Relaxed structures from a DFT study of Cd on Si's site in SiO2 (P3221)

They can include metastable forms and reference structures, such as a clean host or a free molecule. Learned potentials proposed many of the starting structures, and made any amorphous part.

A periodic cell (CdO96Si47, charge +1, net moment 1 μB), relaxed in HSE06:
144
Lattice="-12.2981 4.2602 0 -2.4596 -12.7805 0 7.3788 4.2602 10.8321" pbc="T T T"
Si -8.501 2.256 0.026
Si -5.943 -10.572 0.052
Si -8.872 -6.369 0.077
O -4.423 -10.429 0.605
O -10.424 -6.488 0.642
O -7.02 2.479 0.613
O -9.608 -1.782 0.666
O -4.664 -1.728 0.668
O -11.977 2.453 0.657
O -5.14 -6.655 0.829
O -2.535 -6.105 0.779
O -12.222 -2.343 0.929
O -7.131 -2.561 1.077
O -2.186 -2.521 1.08
O -7.776 -6.243 1.23
O -9.495 1.8 1.206
O -4.52 1.793 1.226
O -1.756 -11.28 1.286
O -12.981 -6.063 1.396
Si -3.346 -10.795 1.755
Si -1.304 -6.42 1.752
Si -8.551 -2.289 1.782
Si -3.603 -2.213 1.782
Si -10.974 1.979 1.824
Si -6.014 2.012 1.797
Si -11.432 -6.55 1.922
Si -6.32 -6.521 1.899
O -9.125 -3.658 2.409
O -11.455 0.577 2.443
O -11.512 -8.008 2.543
O -4.149 -3.538 2.508
O -1.438 0.647 2.471
O -6.575 0.656 2.459
O -1.477 -7.791 2.551
O -6.432 -7.931 2.669
O -3.302 -9.606 2.817
O -1.179 -5.242 2.84
O -11.003 -5.41 2.949
O -6.027 -5.328 2.936
O -8.41 -1.169 2.925
O -3.414 -1.047 2.88
O -5.997 3.169 2.92
O 1.331 -1.199 3.021
Si -2.468 -8.48 3.598
Si -10.044 -4.27 3.582
Si -5.076 -4.229 3.626
Si -0.17 -4.234 3.573
Si -7.517 -0.005 3.589
Si -2.474 0.06 3.566
Si -7.525 -8.548 3.682
Si -10.029 4.168 3.702
O -8.473 -7.371 4.241
O -3.465 -7.381 4.217
O -10.988 -3.136 4.209
O -1.045 -3.052 4.227
O -3.427 1.197 4.203
O -8.514 1.073 4.255
O 1.381 1.109 4.3
O -6.019 -3.14 4.351
O -9.105 -4.888 4.728
O -4.117 -4.895 4.741
O 0.683 -4.928 4.747
O -6.567 -0.607 4.746
O -1.619 -9.143 4.789
O -1.623 -0.571 4.785
O -9.103 3.554 4.856
O -4.275 3.567 4.909
Si -3.581 -6.271 5.379
Si 1.257 -6.288 5.381
Si -8.528 -6.237 5.383
Si -1.101 -1.957 5.402
Si -3.632 2.201 5.448
Si 1.333 2.256 5.437
Si -6.099 -1.97 5.452
Si -8.576 2.154 5.453
O -7.059 -5.944 5.982
O -9.565 -1.788 5.97
O -7.096 2.373 6.043
O 2.799 2.496 6.043
O -2.164 -6.003 6.099
O -4.632 -1.732 6.102
O 0.33 -1.748 6.088
O -2.197 2.535 6.104
O -4.619 -6.805 6.491
O 0.294 -6.787 6.575
O 2.723 -2.594 6.623
O -2.128 -2.446 6.565
O -4.629 1.584 6.573
O 0.301 1.799 6.589
O -7.025 6.048 6.579
O -7.1 -2.362 6.651
Si -6.073 -6.538 7.11
Si -1.146 -6.527 7.242
Si -3.585 -2.275 7.177
Si -8.604 -2.16 7.214
Si -6.09 1.902 7.206
Si 3.811 2.024 7.206
Si -1.149 2.059 7.221
Si 1.298 -2.233 7.29
O -4.206 4.879 7.698
O -4.083 -3.669 7.821
O 3.289 0.647 7.841
O -1.693 0.661 7.837
O -1.689 -7.904 7.877
O 3.248 -7.817 7.877
O -6.64 0.583 7.948
O 0.678 -3.522 8.017
O -5.936 -5.48 8.332
O 3.614 -5.24 8.302
O -5.988 3.071 8.313
O -1.033 -5.44 8.429
O -3.518 -1.193 8.433
O 1.386 -1.043 8.372
O -1.083 3.124 8.423
O 3.873 3.144 8.357
Si -5.031 4.214 8.902
Si 2.366 -8.525 9.022
Si -4.983 -4.37 8.957
Si 4.5 -4.106 9.048
Si -2.477 -0.049 9.009
Si 2.3 0.123 8.995
Si -0.161 4.289 9.052
Si -0.138 -4.313 9.153
O 3.57 -2.838 9.445
O -5.889 -3.065 9.471
O 1.356 1.302 9.556
O -5.914 5.29 9.695
O -1.114 5.436 9.663
O 1.416 -7.46 9.757
O -3.534 0.892 9.828
O -1.177 -3.339 9.932
O -3.947 3.542 9.894
O -1.477 -0.738 10.046
Cd -5.17 -0.927 10.07
O 5.816 3.571 10.096
O -4.137 -4.879 10.21
O 0.901 -4.94 10.217
O 3.17 -0.409 10.242
O 0.735 3.717 10.263
O 5.215 -4.598 10.367
Si 3.482 -1.903 10.76
Si 6.263 2.197 10.8
Si -3.633 2.252 10.773
Si 1.279 2.306 10.818

A periodic cell (CdO96Si47, charge -1, net moment 1 μB), relaxed in HSE06:
144
Lattice="-12.2981 4.2602 0 -2.4596 -12.7805 0 7.3788 4.2602 10.8321" pbc="T T T"
Si -8.481 -6.302 0.06
O -4.661 -10.284 0.64
O -6.979 -6.046 0.591
O -2.203 -5.977 0.551
O -4.66 -1.773 0.635
O -7.124 2.544 0.621
O -9.561 -1.81 0.657
O -12.044 2.508 0.658
O -11.483 -5.574 0.818
O -12.041 -2.468 1.133
O -7.099 -2.517 1.141
O -2.202 -2.513 1.109
O -9.567 1.773 1.121
O -4.666 1.815 1.146
O -4.575 -6.753 1.175
O -2.219 -11.199 1.298
O -9.305 -6.832 1.339
Si -1.215 -6.492 1.721
Si -3.707 -10.748 1.835
Si -6.034 -6.52 1.808
Si -8.542 -2.275 1.814
Si -3.643 -2.271 1.784
Si -11.006 2.028 1.788
Si -6.122 2.062 1.784
Si -10.788 -6.444 1.91
O -1.669 -7.864 2.422
O -11.52 -7.826 2.378
O -6.624 0.679 2.433
O -6.551 -7.891 2.481
O -9.028 -3.645 2.498
O -4.143 -3.631 2.485
O 0.791 -3.609 2.457
O -1.77 0.672 2.503
O -3.599 -9.591 2.938
O -1.147 -5.34 2.863
O -8.446 -1.131 2.948
O -3.579 -1.142 2.937
O 1.388 -1.092 2.921
O -6.036 3.184 2.94
O -6.009 -5.385 2.958
O -10.66 -5.579 3.283
Si -9.963 4.315 3.543
Si -7.535 -8.491 3.612
Si -2.608 -8.486 3.56
Si -5.09 -4.252 3.636
Si -0.189 -4.256 3.561
Si -7.522 0.018 3.596
Si -2.69 -0.006 3.638
Si -9.864 -4.269 3.731
O -3.52 -7.317 4.169
O -1.097 -3.105 4.229
O 1.378 1.151 4.236
O -8.432 -7.329 4.267
O -10.873 -3.158 4.307
O -6.019 -3.113 4.29
O -8.472 1.134 4.26
O -3.646 1.099 4.305
O -1.714 -9.14 4.734
O 0.705 -4.931 4.718
O -6.547 -0.596 4.724
O -9.03 3.664 4.693
O -4.188 -4.891 4.813
O -1.738 -0.629 4.774
O -4.191 3.605 4.779
O -8.85 -4.759 4.891
Si -3.626 -6.283 5.392
Si 1.275 -6.261 5.417
Si -8.488 -6.229 5.447
Si -6.1 -1.973 5.436
Si -1.189 -2.003 5.403
Si -8.566 2.288 5.384
Si 1.258 2.262 5.394
Si -3.709 2.228 5.459
O -7.034 -6.098 6.107
O -2.188 -6.023 6.061
O -4.655 -1.775 6.121
O -9.603 -1.676 6.084
O 0.251 -1.717 6.055
O -2.256 2.448 6.114
O -7.133 2.527 6.072
O 2.688 2.505 6.088
O -4.602 -6.957 6.48
O 2.693 -2.446 6.518
O 0.222 1.755 6.523
O -7.112 6.067 6.541
O 0.263 -6.772 6.565
O -2.181 -2.529 6.551
O -7.165 -2.388 6.557
O -4.719 1.734 6.611
Si -6.022 -6.711 7.193
Si -1.182 -6.519 7.218
Si -3.629 -2.347 7.234
Si 1.266 -2.202 7.211
Si -1.204 1.971 7.241
Si 3.739 2.023 7.209
Si -8.595 -2.171 7.253
Si -6.176 1.981 7.254
O -4.079 -3.786 7.782
O -4.159 4.694 7.777
O -1.696 -7.897 7.871
O 3.186 -7.834 7.855
O 0.734 -3.577 7.856
O -6.738 0.62 7.884
O -1.683 0.583 7.907
O 3.259 0.641 7.885
O -5.839 -5.7 8.402
O -1.09 -5.391 8.365
O 3.687 -5.317 8.411
O -3.511 -1.254 8.432
O 1.352 -1.073 8.358
O -6.088 3.088 8.425
O -1.092 3.109 8.384
O 3.813 3.148 8.357
Si -5.124 -4.346 8.918
Si 2.294 -8.503 9.01
Si -0.166 -4.245 9.014
Si 2.273 0.063 9.028
Si -5.077 4.194 9.007
Si -0.182 4.275 9.028
Si 4.542 -4.111 9.081
Si -2.59 -0.087 9.073
O -6.216 -3.28 9.24
O 3.58 -2.842 9.456
O 1.319 1.233 9.592
O -5.949 5.388 9.646
O -1.107 5.436 9.644
O 1.333 -7.406 9.693
O -1.108 -3.154 9.718
O -3.542 1.059 9.686
O 0.799 -4.879 10.138
O -4.11 3.58 10.137
O 5.68 3.615 10.147
O -4.185 -4.827 10.174
O -1.619 -0.671 10.218
O 0.733 3.682 10.22
O 3.128 -0.481 10.285
O 5.24 -4.472 10.442
Cd -5.737 -1.797 10.566
Si 1.272 -6.255 10.813
Si 3.692 -1.918 10.781
Si -3.625 2.203 10.818
Si 6.209 2.247 10.8
Si 1.263 2.283 10.815
Si -1.199 6.573 10.794

A periodic cell (CdO96Si47, charge -2), relaxed in HSE06:
144
Lattice="-12.2981 4.2602 0 -2.4596 -12.7805 0 7.3788 4.2602 10.8321" pbc="T T T"
Si -6.11 -10.559 0.032
Si -10.944 -1.98 0.048
Si -8.537 2.234 0.011
Si -3.572 -6.283 0.054
Si -8.596 -6.231 0.123
O -11.986 -6.266 0.452
O -4.481 -1.721 0.58
O -9.47 -1.639 0.571
O -11.969 2.469 0.628
O -4.654 -10.3 0.673
O -7.098 -6.029 0.687
O -2.135 -6.026 0.727
O -7.1 2.523 0.673
O -2.182 -11.061 1.125
O -2.104 -2.531 1.149
O -6.95 -2.229 1.117
O -4.626 -6.797 1.161
O -11.943 -2.441 1.227
O -9.544 1.707 1.156
O -4.656 1.764 1.207
O -9.6 -6.711 1.277
Si -8.466 -2.293 1.699
Si -3.605 -10.771 1.806
Si -11.148 -6.67 1.804
Si -6.075 -6.527 1.82
Si -3.556 -2.252 1.789
Si -11 1.93 1.805
Si -6.112 2.027 1.849
Si -1.09 -6.48 1.895
O -8.845 -3.758 2.031
O -11.584 -8.192 2.255
O 0.762 -3.707 2.435
O -4.122 -3.607 2.449
O -6.591 -7.902 2.479
O -1.608 -7.886 2.473
O -1.647 0.64 2.488
O -6.658 0.655 2.475
O -3.485 -9.635 2.938
O -8.467 -1.217 2.941
O -3.495 -1.129 2.949
O -11.482 -5.756 3.014
O -5.947 -5.408 2.963
O -1.121 -5.336 3.035
O 1.324 -1.272 3.018
O -6.02 3.149 2.999
Si -9.983 4.151 3.548
Si -7.559 -8.471 3.643
Si -2.508 -8.545 3.623
Cd -10.145 -4.258 3.607
Si -5.039 -4.263 3.612
Si -7.577 -0.065 3.596
Si -2.609 0.03 3.624
Si -0.173 -4.191 3.668
O 0.87 -6.991 4.235
O -1.13 -2.979 4.175
O 1.381 1.008 4.237
O -3.564 1.178 4.223
O -3.432 -7.407 4.295
O -8.481 -7.322 4.258
O -5.968 -3.143 4.28
O -8.526 1.035 4.297
O -6.588 -0.645 4.734
O -9.029 3.562 4.716
O -1.62 -9.234 4.767
O -4.106 -4.91 4.759
O -1.729 -0.552 4.844
O -4.155 3.658 4.791
O 0.702 -4.561 4.973
O -8.874 -4.78 5.198
Si -3.525 -6.259 5.417
Si 1.19 -6.064 5.436
Si -6.102 -2.015 5.416
Si -1.193 -1.959 5.422
Si -8.576 2.19 5.416
Si 1.376 2.156 5.369
Si -3.619 2.276 5.407
Si -8.465 -6.243 5.5
O -6.926 -6.293 6.025
O -2.081 -5.901 6.03
O -9.567 -1.714 5.975
O -4.657 -1.752 6.082
O 0.238 -1.723 6.116
O 2.812 2.349 6.064
O -7.12 2.423 6.068
O -2.158 2.486 6.053
O 0.316 1.699 6.52
O -4.457 -6.802 6.621
O -7.118 -2.47 6.574
O -2.204 -2.51 6.556
O 2.695 -2.502 6.586
O -4.624 1.754 6.554
O -6.975 5.867 6.649
O 0.373 -6.474 6.797
Si -5.948 -6.651 7.217
Si -8.603 -2.218 7.154
Si -3.642 -2.241 7.231
Si 3.859 1.927 7.217
Si -6.074 1.99 7.211
Si -1.114 1.995 7.19
Si -1.148 -6.378 7.259
Si 1.254 -2.24 7.257
O -1.688 -7.798 7.784
O 3.204 -7.8 7.919
O -4.158 -3.611 7.897
O -6.547 0.617 7.893
O 3.332 0.572 7.922
O -1.668 0.659 7.896
O -3.968 4.766 7.928
O 0.697 -3.574 7.959
O -5.959 -5.487 8.331
O 3.782 -5.316 8.292
O -5.986 3.135 8.342
O -0.987 3.136 8.323
O 3.884 3.101 8.335
O -3.545 -1.094 8.357
O 1.395 -1.115 8.405
O -1.232 -5.311 8.469
Si 2.307 -8.527 9.026
Si -5.096 -4.317 9.004
Si -7.524 -0.02 9.006
Si -2.603 0.017 9.048
Si -5.027 4.234 9.021
Si -0.073 4.294 8.964
Si -0.222 -4.231 9.112
Si 2.364 -0.012 9.06
O -6.144 -3.26 9.611
O -5.955 5.408 9.619
O 3.905 -3.127 9.714
O -3.534 1.143 9.724
O 1.454 1.156 9.683
O -1.027 5.361 9.7
O 1.338 -7.461 9.752
O -1.139 -3.137 9.83
O 0.988 3.706 10.021
O -6.611 -0.731 10.123
O -4.163 -4.935 10.163
O 0.757 -4.934 10.188
O 3.27 -0.651 10.233
O -1.671 -0.647 10.166
O -4.18 3.62 10.233
O 5.725 3.617 10.167
Si -6.107 -2.121 10.757
Si 6.257 2.24 10.803
Si 1.431 2.352 10.768
